Relaxed crystal structures

Bi2WO7 (I4mm), relaxed in r2SCAN+rVV10:
{"group": "I4mm", "cell": {"a": 6.358, "c": 8.217}, "sites": [["Bi", "4b", 0, 0.5, 0], ["W", "2a", 0, 0, 0.1082], ["O", "2a", 0, 0, 0.3175], ["O", "4b", 0, 0.5, 0.2531], ["O", "8c", 0.2012, 0.2012, 0.0327]]}

Bi2WO7 (Pca21), relaxed in r2SCAN+rVV10:
{"group": "Pca2_1", "cell": {"a": 5.495, "b": 17.257, "c": 5.422}, "sites": [["Bi", "4a", 0.5166, 0.4273, 0.976], ["Bi", "4a", 0.4961, 0.0741, 1.0495], ["W", "4a", 0.0094, 0.2673, 0.011], ["O", "4a", 0.9376, 0.1576, 0.1284], ["O", "4a", 0.1261, 0.1481, -0.0538], ["O", "4a", 0.2342, 1.0042, 0.2895], ["O", "4a", 0.2446, 0.4979, 0.2516], ["O", "4a", 0.6959, 0.2613, 0.2573], ["O", "4a", 0.208, 0.2816, 0.3246], ["O", "4a", 0.5473, 0.3717, 0.5491]]}

Bi2WO7 (Cc), relaxed in r2SCAN+rVV10:
{"group": "Ia", "cell": {"a": 10.814, "b": 7.639, "c": 7.527, "beta": 90.61}, "sites": [["Bi", "4a", 0.25, 0.2606, 0.25], ["Bi", "4a", 0.0111, -0.0029, -0.0443], ["W", "4a", -0.0024, 0.4969, 0.9806], ["O", "4a", 0.2403, 0.1358, 0.0076], ["O", "4a", 0.4452, 0.721, 0.0361], ["O", "4a", 0.0538, 0.7251, 0.0159], ["O", "4a", 0.3919, 0.4372, 0.216], ["O", "4a", 0.3716, 0.4443, 0.8274], ["O", "4a", 0.1173, 0.4535, 0.2079], ["O", "4a", 0.1145, 0.4336, 0.8188]]}

Bi2WO7 (Pca21), relaxed in r2SCAN+rVV10:
{"group": "Pca2_1", "cell": {"a": 5.366, "b": 38.488, "c": 5.489}, "sites": [["Bi", "4a", 0.4827, 0.0331, 0.9796], ["Bi", "4a", 0.5198, 0.1805, 0.9708], ["Bi", "4a", 0.0178, 0.247, 0.9754], ["Bi", "4a", 0.9376, 0.4011, 0.9561], ["W", "4a", 0.0064, 0.1066, -0.0018], ["W", "4a", 0.4971, 0.3212, -0.0061], ["O", "4a", 0.2591, 0.9999, 0.2603], ["O", "4a", 0.0554, 0.0598, 0.0753], ["O", "4a", 0.6998, 0.1, 0.2456], ["O", "4a", 0.2067, 0.1131, 0.3343], ["O", "4a", 0.5634, 0.1534, 0.5607], ["O", "4a", 0.2379, 0.2142, 0.2532], ["O", "4a", 0.739, 0.2134, 0.2483], ["O", "4a", 0.0877, 0.2759, 0.5762], ["O", "4a", 0.7888, 0.3091, 0.2593], ["O", "4a", 0.2703, 0.333, 0.3129], ["O", "4a", 0.6325, 0.3652, 0.0571], ["O", "4a", 0.8363, 0.427, 0.2721], ["O", "4a", 0.3396, 0.4627, 1.1565], ["O", "4a", 0.4631, 0.4861, 0.0748]]}

Bi2WO7 (P2), relaxed in r2SCAN+rVV10:
{"group": "P2", "cell": {"a": 5.506, "b": 5.494, "c": 38.146, "beta": 91.8}, "sites": [["W", "1a", 0, 0, 0], ["W", "1c", 0.5, 0.5, 0], ["W", "2e", 0.5513, 0.0006, 0.2135], ["W", "2e", 1.0408, 0.5002, 0.2133], ["W", "2e", 1.0043, 1.0815, 0.4162], ["Bi", "2e", 0.5389, 0.9733, 0.0738], ["Bi", "2e", 0.9934, 0.4738, 0.0738], ["Bi", "2e", 0.0536, 0.9738, 0.1397], ["Bi", "2e", 0.5075, 0.4729, 0.1398], ["Bi", "2e", 1.0423, 0.9715, 0.2868], ["Bi", "2e", 0.5702, 0.4807, 0.2873], ["Bi", "2e", 0.5572, 1.0232, 0.3541], ["Bi", "2e", 0.0631, 0.5134, 0.3538], ["O", "2e", 0.2578, 0.2913, 0.0084], ["O", "2e", 0.2459, 0.7913, 0.0085], ["O", "2e", 0.5827, 0.5742, 0.0466], ["O", "2e", 0.9375, 0.0742, 0.0466], ["O", "2e", 0.2614, 0.2566, 0.1063], ["O", "2e", 0.2848, 0.7566, 0.1063], ["O", "2e", 0.7616, 0.2573, 0.1072], ["O", "2e", 0.7855, 0.7575, 0.1072], ["O", "2e", 0.103, 0.569, 0.1667], ["O", "2e", 0.4684, 0.0718, 0.1668], ["O", "2e", 0.7662, 0.3274, 0.2064], ["O", "2e", 0.8223, 0.8273, 0.2061], ["O", "2e", 0.2552, 0.2591, 0.2208], ["O", "2e", 0.3395, 0.7591, 0.2204], ["O", "2e", 0.6136, 0.0806, 0.2603], ["O", "2e", 1, 0.5844, 0.2602], ["O", "2e", 0.3349, 0.2725, 0.321], ["O", "2e", 0.2997, 0.7713, 0.3208], ["O", "2e", 0.824, 0.2595, 0.3212], ["O", "2e", 0.8069, 0.7525, 0.3202], ["O", "2e", 0.2825, 0.1751, 0.3959], ["O", "2e", 0.9072, 0.7987, 0.3966], ["O", "2e", 0.7881, 0.2935, 0.3964], ["O", "2e", 1.0128, 0.0805, 0.4611], ["O", "2e", 0.4015, 0.6787, 0.4286], ["O", "2e", 0.5489, 0.6604, 0.4525], ["O", "2e", 0.517, 1.1813, 0.4845], ["O", "2e", 0.0773, 0.5802, 0.4892]]}

Bi2WO6 (Fmm2), relaxed in r2SCAN+rVV10:
{"group": "Fmm2", "cell": {"a": 5.475, "b": 16.222, "c": 5.515}, "sites": [["W", "4a", 0, 0, 0], ["Bi", "8c", 0, 0.1724, 0.4582], ["O", "8c", 0, 0.1132, 0.0672], ["O", "8d", 0.2499, 0, 0.2906], ["O", "8b", 0.25, 0.25, 0.2535]]}

Bi2WO7 (C2), relaxed in r2SCAN+rVV10:
{"group": "C2", "cell": {"a": 5.456, "b": 5.489, "c": 75.028, "beta": 89.14}, "sites": [["W", "4c", 0.2387, 0.0001, 0.0542], ["W", "4c", 0.7161, 0.0001, 0.1626], ["W", "4c", 0.1935, 0, 0.271], ["W", "4c", 0.6736, 0.0003, 0.3793], ["Bi", "4c", 0.2465, 0.4603, 0.0168], ["Bi", "4c", 0.2308, 0.4602, 0.0916], ["Bi", "4c", 0.7239, 0.4602, 0.1252], ["Bi", "4c", 0.7083, 0.4602, 0.2], ["Bi", "4c", 0.2014, 0.4602, 0.2337], ["Bi", "4c", 0.1835, 0.4601, 0.3084], ["Bi", "4c", 0.675, 0.4612, 0.3421], ["Bi", "4c", 0.857, 0.2652, 0.4239], ["O", "2a", 0, 0.2532, 0], ["O", "2a", 0, 0.7532, 0], ["O", "4c", 0.2438, 0.0654, 0.0297], ["O", "4c", -0.0105, 0.2895, 0.0542], ["O", "4c", 0.4878, 0.2895, 0.0542], ["O", "4c", 0.2336, 0.0654, 0.0787], ["O", "4c", -0.0226, 0.2532, 0.1084], ["O", "4c", -0.0226, 0.7532, 0.1084], ["O", "4c", 0.7212, 0.0654, 0.1381], ["O", "4c", -0.0347, 0.2894, 0.1626], ["O", "4c", 0.4669, 0.2894, 0.1626], ["O", "4c", 0.711, 0.0654, 0.1872], ["O", "4c", -0.0452, 0.2531, 0.2168], ["O", "4c", -0.0452, 0.7531, 0.2168], ["O", "4c", 0.1986, 0.0653, 0.2465], ["O", "4c", -0.0556, 0.2894, 0.2711], ["O", "4c", 0.4427, 0.2894, 0.271], ["O", "4c", 0.1887, 0.0653, 0.2956], ["O", "4c", -0.0692, 0.2532, 0.3252], ["O", "4c", -0.0695, 0.7528, 0.3253], ["O", "4c", 0.6817, 0.0635, 0.3548], ["O", "4c", -0.0773, 0.29, 0.3798], ["O", "4c", 0.4225, 0.2894, 0.3788], ["O", "4c", 0.6649, 0.0606, 0.4041], ["O", "4c", 1.0018, -0.0852, 0.4319], ["O", "4c", 0.0102, 0.4987, 0.4598], ["O", "4c", 0.3707, 0.1322, 0.4677], ["O", "4c", 0.8759, 0.1253, 0.4815], ["O", "4c", 0.7409, 0.2573, 0.4899]]}

Bi2WO7 (C2), relaxed in r2SCAN+rVV10:
{"group": "C2", "cell": {"a": 5.478, "b": 5.512, "c": 73.153, "beta": 89.56}, "sites": [["W", "4c", 0.2442, 0.0001, 0.0554], ["W", "4c", 0.7325, 0.0001, 0.1663], ["W", "4c", 0.2209, 0.0001, 0.2771], ["W", "4c", 0.7145, -0.0002, 0.3878], ["Bi", "4c", 0.2482, 0.4587, 0.0172], ["Bi", "4c", 0.2401, 0.4587, 0.0936], ["Bi", "4c", 0.7366, 0.4587, 0.128], ["Bi", "4c", 0.7286, 0.4587, 0.2045], ["Bi", "4c", 0.225, 0.4586, 0.2389], ["Bi", "4c", 0.2148, 0.4587, 0.3153], ["Bi", "4c", 0.7097, 0.4593, 0.3497], ["Bi", "4c", 0.9702, 0.3397, 0.433], ["O", "2a", 0, 0.2539, 0], ["O", "2a", 0, 0.7539, 0], ["O", "4c", 0.2468, 0.0674, 0.0303], ["O", "4c", -0.0058, 0.2906, 0.0554], ["O", "4c", 0.4942, 0.2906, 0.0554], ["O", "4c", 0.2416, 0.0674, 0.0805], ["O", "4c", -0.0117, 0.2539, 0.1108], ["O", "4c", -0.0117, 0.7539, 0.1108], ["O", "4c", 0.7352, 0.0674, 0.1412], ["O", "4c", -0.0175, 0.2906, 0.1663], ["O", "4c", 0.4826, 0.2906, 0.1663], ["O", "4c", 0.7299, 0.0674, 0.1914], ["O", "4c", -0.0232, 0.2539, 0.2217], ["O", "4c", -0.0232, 0.7539, 0.2217], ["O", "4c", 0.2235, 0.0674, 0.252], ["O", "4c", -0.029, 0.2906, 0.2771], ["O", "4c", 0.471, 0.2906, 0.2771], ["O", "4c", 0.2186, 0.0673, 0.3022], ["O", "4c", -0.0362, 0.2541, 0.3325], ["O", "4c", -0.0365, 0.7536, 0.3326], ["O", "4c", 0.7179, 0.0663, 0.3628], ["O", "4c", -0.0352, 0.2895, 0.3885], ["O", "4c", 0.4623, 0.2903, 0.3874], ["O", "4c", 0.7064, 0.0646, 0.4133], ["O", "4c", 0.2046, 0.0772, 0.4513], ["O", "4c", 1.0691, 0.9418, 0.4365], ["O", "4c", 0.7153, 1.0855, 0.4676], ["O", "4c", 0.568, 0.1532, 0.4788], ["O", "4c", 0.079, 0.142, 0.4942]]}

Bi2WO7 (Cm), relaxed in r2SCAN+rVV10:
{"group": "Cm", "cell": {"a": 5.514, "b": 5.467, "c": 63.926, "beta": 90.88}, "sites": [["W", "2a", 0, 0, 0.0623], ["W", "2a", 0.5226, 0, 0.1893], ["W", "2a", 0.0464, 0, 0.3158], ["W", "2a", 0.0568, 0, 0.3742], ["W", "2a", 0.5782, 0, 0.5008], ["W", "2a", 0.1008, 0, 0.6278], ["W", "2a", 0.6233, 0, 0.7547], ["Bi", "2a", 0.4478, 0, 0.0184], ["Bi", "2a", 0.4663, 0, 0.1061], ["Bi", "2a", 0.9731, 0, 0.1455], ["Bi", "2a", 0.9891, 0, 0.2331], ["Bi", "2a", 0.4976, 0, 0.2724], ["Bi", "2a", 0.5238, 0, 0.4177], ["Bi", "2a", 1.0289, 0, 0.457], ["Bi", "2a", 1.0445, 0, 0.5446], ["Bi", "2a", 0.5513, 0, 0.584], ["Bi", "2a", 0.5671, 0, 0.6716], ["Bi", "2a", 1.0739, 0, 0.711], ["Bi", "2a", 1.0906, 0, 0.7987], ["Bi", "2a", 0.6362, 0, 0.8382], ["Bi", "2a", 0.9593, 0, 0.9786], ["O", "4b", 0.2413, 0.2491, -0.0016], ["O", "4b", 0.2646, 0.25, 0.1258], ["O", "4b", 0.2871, 0.2502, 0.2528], ["O", "4b", 0.32, 0.2503, 0.4373], ["O", "4b", 0.3427, 0.25, 0.5643], ["O", "4b", 0.3654, 0.25, 0.6913], ["O", "4b", 0.3853, 0.2549, 0.8186], ["O", "4b", 0.2905, 0.2496, 0.0623], ["O", "4b", 0.313, 0.2504, 0.1893], ["O", "4b", 0.3377, 0.2509, 0.3157], ["O", "4b", 0.3481, 0.2509, 0.3743], ["O", "4b", 0.3686, 0.2504, 0.5008], ["O", "4b", 0.3912, 0.2496, 0.6278], ["O", "4b", 0.4137, 0.2503, 0.7547], ["O", "2a", 0.0618, 0, 0.0336], ["O", "2a", 0.0718, 0, 0.091], ["O", "2a", 0.5843, 0, 0.1605], ["O", "2a", 0.5945, 0, 0.218], ["O", "2a", 0.1036, 0, 0.2872], ["O", "2a", 0.1144, 0, 0.345], ["O", "2a", 0.1242, 0, 0.4029], ["O", "2a", 0.6398, 0, 0.4721], ["O", "2a", 0.65, 0, 0.5295], ["O", "2a", 0.1624, 0, 0.599], ["O", "2a", 0.1727, 0, 0.6565], ["O", "2a", 0.6851, 0, 0.726], ["O", "2a", 0.6954, 0, 0.7835], ["O", "2a", 0.1773, 0, 0.8508], ["O", "2a", 0.9846, 0, 0.8629], ["O", "4b", 0.6027, 0.1106, 0.8923], ["O", "2a", 0.212, 0, 0.9229], ["O", "2a", 0.9952, 0, 0.9253], ["O", "4b", 0.5861, 0.1212, 0.9565]]}

Bi2WO7 (Fmm2), relaxed in r2SCAN+rVV10:
{"group": "Fmm2", "cell": {"a": 5.485, "b": 150.433, "c": 5.52}, "sites": [["Bi", "8c", 0, 0.0359, 0], ["Bi", "8c", 0, 0.0801, 0.3848], ["Bi", "8c", 0, 0.0968, 0.8827], ["Bi", "8c", 0, 0.1339, 0.8824], ["Bi", "8c", 0, 0.1506, 0.3825], ["Bi", "8c", 0, 0.1878, 0.3825], ["Bi", "8c", 0, 0.2045, 0.8825], ["Bi", "8c", 0, 0.2416, 0.8825], ["W", "8c", 0, 0.0617, 0.9272], ["W", "8c", 0, 0.1154, 0.4244], ["W", "8c", 0, 0.1692, 0.9244], ["W", "8c", 0, 0.2231, 0.4244], ["O", "8b", 0.25, 0.25, 0.1784], ["O", "8c", 0, 0.0132, 0.7582], ["O", "8c", 0, 0.0159, 0.9634], ["O", "8c", 0, 0.0494, 0.994], ["O", "8c", 0, 0.0739, 0.9888], ["O", "8c", 0, 0.1032, 0.4922], ["O", "8c", 0, 0.1276, 0.4923], ["O", "8c", 0, 0.157, 0.9923], ["O", "8c", 0, 0.1814, 0.9923], ["O", "8c", 0, 0.2109, 0.4923], ["O", "8c", 0, 0.2353, 0.4923], ["O", "8d", 0.1099, 0, 0.336], ["O", "16e", 0.2482, 0.0618, 0.7184], ["O", "16e", 0.2495, 0.0319, 0.25], ["O", "16e", 0.2497, 0.0884, 0.6783], ["O", "16e", 0.2498, 0.1154, 0.2153], ["O", "16e", 0.25, 0.1423, 0.1784], ["O", "16e", 0.2498, 0.1692, 0.7153], ["O", "16e", 0.25, 0.1961, 0.1784], ["O", "16e", 0.2498, 0.2231, 0.2153]]}

Bi2WO7 (Pc), relaxed in r2SCAN+rVV10:
{"group": "Pc", "cell": {"a": 9.572, "b": 5.014, "c": 5.541, "beta": 85.42}, "sites": [["Bi", "2a", 0, 0.2542, 0], ["Bi", "2a", 0.6906, 0.2724, 0.4649], ["W", "2a", 0.3808, 0.2529, 0.9376], ["O", "2a", 0.7939, 0.3997, 0.1054], ["O", "2a", 0.9085, 0.0673, 0.7132], ["O", "2a", 0.0572, 0.3946, 0.3282], ["O", "2a", 0.2072, 0.1056, 0.9182], ["O", "2a", 0.4476, 0.032, 0.1619], ["O", "2a", 0.335, 0.4694, 0.6228], ["O", "2a", 0.5644, 0.3955, 0.8291]]}

Bi2WO7 (P-1), relaxed in r2SCAN+rVV10:
{"group": "P-1", "cell": {"a": 3.882, "b": 8.323, "c": 17.834, "alpha": 102.7, "beta": 95.1, "gamma": 91.38}, "sites": [["Bi", "2i", 0.0304, 0.3123, 0.0708], ["Bi", "2i", 0.2375, 0.1305, 0.5802], ["Bi", "2i", 0.2572, 0.6667, 0.5576], ["Bi", "2i", 0.36, 0.3142, 0.871], ["W", "2i", 0.1365, 0.0987, 0.2736], ["W", "2i", 0.1639, 0.4904, 0.2755], ["O", "2i", 0.0278, 0.684, 0.0517], ["O", "2i", 0.0651, 0.9055, 0.209], ["O", "2i", 0.0682, 0.5407, 0.1747], ["O", "2i", 0.0695, 0.2501, 0.2077], ["O", "2i", 0.1149, 0.0565, 0.3712], ["O", "2i", 0.1444, 0.3597, 0.3485], ["O", "2i", 0.1438, 0.6887, 0.3367], ["O", "2i", 0.2373, 0.3824, 0.5184], ["O", "2i", 0.2425, 0.8824, 0.4939], ["O", "2i", 0.2848, -0.0044, 0.0591], ["O", "2i", 0.3792, 0.5136, 0.7301], ["O", "2i", 0.4068, 1.0019, 0.9192], ["O", "2i", 0.3961, 0.8828, 0.7199], ["O", "2i", 0.4639, 0.5726, 0.9302]]}
